Relaxed structures from a DFT study of cleavage through a sheet of interstitial H in the (100) plane of Mo (Im-3m); 20.14 H per nm² or 2 per primitive cell of the plane, neutral cell, cut between atomic planes 1.58 Å apart

They can include metastable forms, forms that only their symmetry keeps from distorting, and reference structures, such as a clean host or a free molecule. Many lattices were held, and may come from another functional. Learned potentials proposed many of the starting structures, and made any amorphous part.

A slab (2 H and 10 Mo atoms), relaxed in r2SCAN with the first 2 atoms held:
12
Lattice="3.1514 0 0 0 3.1514 0 0 0 26.7" pbc="T T F"
Mo 1.576 1.578 12.553
Mo 0.001 0.002 14.128
Mo 1.576 1.578 6.414
Mo 0.001 0.002 7.791
Mo 1.576 1.578 9.422
Mo 0.001 0.002 10.97
Mo 1.576 1.578 15.736
Mo 0.001 0.002 17.288
Mo 1.576 1.578 18.838
Mo 0.001 0.002 20.415
H 1.576 0.002 21.392
H 0.001 1.578 21.392

A slab (2 H and 10 Mo atoms), relaxed in r2SCAN with the first 2 atoms held:
12
Lattice="3.1514 0 0 0 3.1514 0 0 0 26.7" pbc="T T F"
Mo 1.576 1.576 12.553
Mo 0 0 14.128
H 0 1.567 5.306
Mo 1.576 1.571 6.358
Mo 0 0 7.815
Mo 1.576 1.573 9.41
Mo 0 0.005 10.949
Mo 1.576 1.575 15.73
Mo 0 0.005 17.253
Mo 1.576 1.549 18.889
Mo 0 0.074 20.302
H 1.576 1.208 20.864

A slab (2 H and 10 Mo atoms), relaxed in r2SCAN with the first 2 atoms held:
12
Lattice="3.1514 0 0 0 3.1514 0 0 0 26.7" pbc="T T F"
Mo 1.574 1.577 12.552
Mo 3.149 0.001 14.128
H 3.149 1.597 5.311
Mo 1.574 1.581 6.354
Mo 3.149 0 7.816
Mo 1.574 1.577 9.411
Mo 3.149 3.151 10.955
Mo 1.574 1.578 15.725
Mo 3.149 0.003 17.269
Mo 1.574 1.577 18.864
Mo 3.149 3.146 20.326
H 1.574 3.11 21.368

A periodic cell of the crystal with a sheet of the guest (Mo5H), relaxed in r2SCAN with its height free:
{"group": "C2", "cell": {"a": 4.457, "b": 4.457, "c": 16.399, "beta": 90.0}, "sites": [["H", "4c", 0.1961, 0.6516, 0.5488], ["Mo", "4c", 0.24, 0.7159, 0.4325], ["Mo", "4c", 0.2458, 0.7182, 0.2394], ["Mo", "4c", 0.2477, 0.2188, 0.1458], ["Mo", "4c", 0.248, 0.2158, 0.3358], ["Mo", "4c", 0.249, 0.7176, 0.047]]}

A periodic cell of the crystal with a sheet of the guest (Mo5H), relaxed in r2SCAN with its height free:
{"group": "P4/nmm", "origin": 2, "cell": {"a": 3.151, "c": 16.429}, "sites": [["H", "2a", 0.25, 0.75, 0], ["Mo", "2c", 0.25, 0.25, 0.0707], ["Mo", "2c", 0.25, 0.25, 0.2612], ["Mo", "2c", 0.25, 0.25, 0.4531], ["Mo", "2c", 0.25, 0.25, 0.646], ["Mo", "2c", 0.25, 0.25, 0.8358]]}
